Relaxed structures: Pca21 HfO2(100) on R-3m Bi2Te2S(0001)

3 cells of HfO2(100) on 5 of Bi2Te2S(0001), with [011] along [10-10]; the film is strained by +3.8% and −0.1% in the plane and −1.1% along its normal. The learned potential PET-MAD placed the film on the substrate, for up to three pairs of terminations. DFT then relaxed up to 6 Å on each side of the interface, with the rest of the substrate held and the rest of the film rigid, and the same atoms of each slab alone.

The interface (30 Bi, 42 Hf, 84 O, 15 S and 30 Te atoms), relaxed in r2SCAN+rVV10:
201
Lattice="0 7.3771 0 -10.648 -3.6886 0 0 0 60.48" pbc="T T F"
Te -10.642 -3.686 6.531
Te -8.512 0.003 6.531
Te -4.253 0.003 6.531
Te -6.383 3.692 6.531
Te -2.124 3.692 6.531
Bi -8.513 -2.454 8.303
Bi -10.643 1.235 8.303
Bi -6.384 1.235 8.303
Bi -2.124 1.235 8.303
Bi -4.254 4.924 8.303
S -10.643 -1.227 10.045
S -6.384 -1.227 10.045
S -8.514 2.462 10.045
S -4.254 2.462 10.045
S -2.125 6.15 10.045
Bi -8.518 0 11.769
Bi -4.259 0 11.769
Bi 0 0 11.769
Bi -6.389 3.689 11.769
Bi -2.13 3.689 11.769
Te -8.518 -2.459 13.547
Te -6.389 1.229 13.547
Te -2.13 1.23 13.547
Te -4.259 4.918 13.547
Te 0 4.918 13.547
Te -6.389 -1.23 16.726
Te -8.518 2.459 16.726
Te -4.259 2.459 16.726
Te 0 2.459 16.726
Te -2.13 6.148 16.726
Bi -8.518 0 18.503
Bi -4.259 0 18.503
Bi 0 0 18.503
Bi -6.389 3.689 18.503
Bi -2.13 3.689 18.503
S -8.518 -2.459 20.233
S -6.389 1.229 20.233
S -2.13 1.23 20.233
S -4.259 4.918 20.233
S 0 4.918 20.233
Bi -6.389 -1.23 21.963
Bi -8.518 2.459 21.963
Bi -4.259 2.459 21.963
Bi 0 2.459 21.963
Bi -2.13 6.148 21.963
Te -8.518 0 23.74
Te -4.259 0 23.74
Te 0 0 23.74
Te -6.389 3.689 23.74
Te -2.13 3.689 23.74
Te -8.518 -2.459 26.92
Te -6.389 1.229 26.92
Te -2.13 1.23 26.92
Te -4.259 4.918 26.92
Te 0 4.918 26.92
Bi -6.389 -1.23 28.697
Bi -8.518 2.459 28.697
Bi -4.259 2.459 28.697
Bi 0 2.459 28.697
Bi -2.13 6.148 28.697
S -10.64 -3.651 30.406
S -8.461 -0.007 30.427
S -4.309 -0.005 30.434
S -6.357 3.678 30.441
S -2.164 3.681 30.41
Bi -8.534 -2.538 32.161
Bi -6.426 1.169 32.163
Bi -2.111 1.161 32.152
Bi -4.232 4.863 32.176
Bi -0.001 4.881 32.152
Te -6.378 -1.267 33.916
Te -4.256 2.426 33.915
Te -0.011 2.44 33.861
Te -2.067 6.116 33.937
Te -8.57 2.421 33.951
O -6.833 4.028 36.333
O -10.441 0.573 36.355
O -3.312 0.6 36.375
O -10.606 -3.018 36.492
O -3.536 4.479 36.488
O -7.086 0.545 36.557
Hf -6.899 -1.487 37.14
Hf -10.49 2.431 37.118
Hf -3.444 2.514 37.053
Hf -10.511 -1.194 37.424
Hf -6.956 2.316 37.444
Hf -3.379 -1.127 37.453
O -1.783 2.807 38.047
O -5.286 -0.892 38.102
O -8.838 2.757 38.123
O -8.591 -1.389 38.187
O -5.02 2.347 38.257
O -1.449 6.065 38.289
O -10.39 0.436 38.937
O -6.822 4.289 38.88
O -3.286 0.452 38.971
O -10.618 -2.594 39.195
O -7.056 1.085 39.244
O -3.509 4.754 39.202
Hf -5.104 0.646 39.833
Hf -1.575 4.342 39.809
Hf -8.663 4.369 39.785
Hf -1.664 0.624 40.163
Hf -8.787 0.666 40.171
Hf -5.218 4.324 40.152
O -5.706 -1.095 40.718
O -9.284 2.617 40.701
O -2.166 2.593 40.696
O -8.817 -1.3 41.052
O -5.27 2.383 41.069
O -1.729 6.06 41.079
O -7.089 4.222 41.44
O -10.627 0.546 41.464
O -3.535 0.545 41.472
O -7.533 0.787 41.885
O -0.434 0.787 41.885
O -3.984 4.476 41.885
Hf -7.006 -1.266 42.416
Hf -10.556 2.423 42.416
Hf -3.457 2.423 42.416
Hf -10.451 -1.139 42.74
Hf -3.352 -1.139 42.74
Hf -6.902 2.55 42.74
O -5.312 -0.548 43.297
O -8.861 3.141 43.297
O -1.762 3.141 43.297
O -8.597 -1.044 43.792
O -5.047 2.645 43.792
O -1.498 6.333 43.792
O -10.37 0.799 43.963
O -3.271 0.799 43.963
O -6.821 4.487 43.963
O -10.634 -2.392 44.458
O -7.085 1.297 44.458
O -3.536 4.986 44.458
Hf -8.675 -2.982 45.014
Hf -5.125 0.707 45.014
Hf -1.576 4.395 45.014
Hf -8.78 0.58 45.339
Hf -1.681 0.58 45.339
Hf -5.231 4.268 45.339
O -5.755 -1.058 45.871
O -9.305 2.631 45.871
O -2.206 2.631 45.871
O -8.85 -1.315 46.365
O -5.301 2.374 46.365
O -1.751 6.062 46.365
O -10.625 0.529 46.556
O -3.526 0.529 46.556
O -7.075 4.218 46.556
O -7.533 0.787 47.052
O -0.434 0.787 47.052
O -3.984 4.476 47.052
Hf -7.006 -1.266 47.582
Hf -10.556 2.423 47.582
Hf -3.457 2.423 47.582
Hf -10.451 -1.139 47.907
Hf -3.352 -1.139 47.907
Hf -6.902 2.55 47.907
O -5.312 -0.548 48.463
O -8.861 3.141 48.463
O -1.762 3.141 48.463
O -8.61 -1.04 48.901
O -5.061 2.649 48.901
O -1.511 6.338 48.901
O -10.386 0.791 49.233
O -3.288 0.791 49.233
O -6.837 4.479 49.233
O -10.616 -2.455 49.609
O -7.067 1.234 49.609
O -3.518 4.922 49.609
Hf -8.709 -2.979 50.226
Hf -5.16 0.71 50.226
Hf -1.611 4.398 50.226
Hf -8.762 0.603 50.516
Hf -1.663 0.603 50.516
Hf -5.213 4.292 50.516
O -5.538 -1.083 51.119
O -9.088 2.606 51.119
O -1.989 2.606 51.119
O -8.778 -1.263 51.409
O -5.229 2.426 51.409
O -1.68 6.114 51.409
O -10.523 0.597 51.994
O -3.424 0.597 51.994
O -6.973 4.286 51.994
O -7.267 0.711 52.21
O -0.168 0.711 52.21
O -3.717 4.4 52.21
Hf -6.996 -1.184 52.892
Hf -10.545 2.504 52.892
Hf -3.446 2.504 52.892
Hf -10.461 -1.182 53.015
Hf -6.912 2.506 53.015
Hf -3.362 6.195 53.015
O -5.221 -1.106 53.819
O -8.77 2.583 53.819
O -1.671 2.583 53.819
O -8.727 -1.234 53.975
O -5.177 2.455 53.975
O -1.628 6.144 53.975

The strained slab of Pca21 HfO2(100) alone (42 Hf and 84 O atoms), relaxed in r2SCAN+rVV10:
126
Lattice="0 7.3771 0 -10.648 -3.6886 0 0 0 30.72" pbc="T T F"
O -10.456 -2.078 6.642
O -10.454 1.648 6.566
O -3.596 1.619 6.592
O -6.876 4.361 6.624
O -3.651 5.273 6.641
O -7.233 0.725 6.731
Hf -10.438 -0.15 7.417
Hf -3.523 -0.193 7.428
Hf -7.036 -1.222 7.518
Hf -10.563 3.495 7.474
Hf -3.581 3.489 7.49
Hf -7.029 2.524 7.58
O -1.681 3.358 8.12
O -1.718 -0.578 8.334
O -5.33 -0.482 8.288
O -8.778 3.194 8.311
O -8.758 -0.771 8.556
O -5.252 2.9 8.578
O -3.463 0.934 9.197
O -10.488 0.973 9.175
O -6.949 4.845 9.195
O -10.626 -2.726 9.369
O -7.122 1.339 9.435
O -3.542 4.656 9.355
Hf -8.732 -2.964 10.094
Hf -5.243 0.75 10.097
Hf -1.634 4.374 10.067
Hf -1.749 0.629 10.295
Hf -8.818 0.658 10.332
Hf -5.3 4.334 10.329
O -5.681 -1.02 10.94
O -9.236 2.645 10.948
O -2.113 2.623 10.887
O -1.771 6.111 11.239
O -8.864 -1.252 11.311
O -5.304 2.446 11.331
O -7.086 4.262 11.645
O -10.642 0.58 11.651
O -3.53 0.588 11.667
O -7.539 0.824 12.076
O -0.441 0.824 12.076
O -3.99 4.513 12.076
Hf -7.013 -1.229 12.607
Hf -10.562 2.46 12.607
Hf -3.464 2.46 12.607
Hf -10.457 -1.102 12.931
Hf -3.359 -1.102 12.931
Hf -6.908 2.587 12.931
O -5.318 -0.511 13.488
O -8.868 3.178 13.488
O -1.769 3.178 13.488
O -8.603 -1.007 13.983
O -5.054 2.682 13.983
O -1.504 6.37 13.983
O -10.376 0.836 14.154
O -3.278 0.836 14.154
O -6.827 4.524 14.154
O -10.641 -2.355 14.649
O -7.091 1.334 14.649
O -3.542 5.023 14.649
Hf -8.681 -2.945 15.205
Hf -5.132 0.744 15.205
Hf -1.582 4.432 15.205
Hf -8.786 0.617 15.53
Hf -1.688 0.617 15.53
Hf -5.237 4.305 15.53
O -5.762 -1.02 16.062
O -9.311 2.668 16.062
O -2.212 2.668 16.062
O -8.856 -1.278 16.556
O -5.307 2.411 16.556
O -1.758 6.099 16.556
O -10.631 0.566 16.747
O -3.533 0.566 16.747
O -7.082 4.255 16.747
O -7.539 0.824 17.243
O -0.441 0.824 17.243
O -3.99 4.513 17.243
Hf -7.013 -1.229 17.773
Hf -10.562 2.46 17.773
Hf -3.464 2.46 17.773
Hf -10.457 -1.102 18.098
Hf -3.359 -1.102 18.098
Hf -6.908 2.587 18.098
O -5.318 -0.511 18.654
O -8.868 3.178 18.654
O -1.769 3.178 18.654
O -8.616 -1.003 19.092
O -5.067 2.686 19.092
O -1.518 6.375 19.092
O -10.393 0.828 19.424
O -3.294 0.828 19.424
O -6.843 4.516 19.424
O -10.623 -2.418 19.8
O -7.073 1.271 19.8
O -3.524 4.959 19.8
Hf -8.716 -2.942 20.417
Hf -5.166 0.747 20.417
Hf -1.617 4.435 20.417
Hf -8.768 0.64 20.707
Hf -1.67 0.64 20.707
Hf -5.219 4.329 20.707
O -5.545 -1.046 21.31
O -9.094 2.643 21.31
O -1.996 2.643 21.31
O -8.785 -1.226 21.6
O -5.236 2.463 21.6
O -1.686 6.151 21.6
O -10.529 0.634 22.186
O -3.43 0.634 22.186
O -6.98 4.323 22.186
O -7.273 0.748 22.401
O -0.174 0.748 22.401
O -3.724 4.437 22.401
Hf -7.002 -1.147 23.083
Hf -10.551 2.541 23.083
Hf -3.453 2.541 23.083
Hf -10.467 -1.145 23.206
Hf -3.369 -1.145 23.206
Hf -6.918 2.543 23.206
O -5.227 -1.069 24.01
O -8.776 2.62 24.01
O -1.678 2.62 24.01
O -8.733 -1.197 24.166
O -5.184 2.492 24.166
O -1.634 6.181 24.166
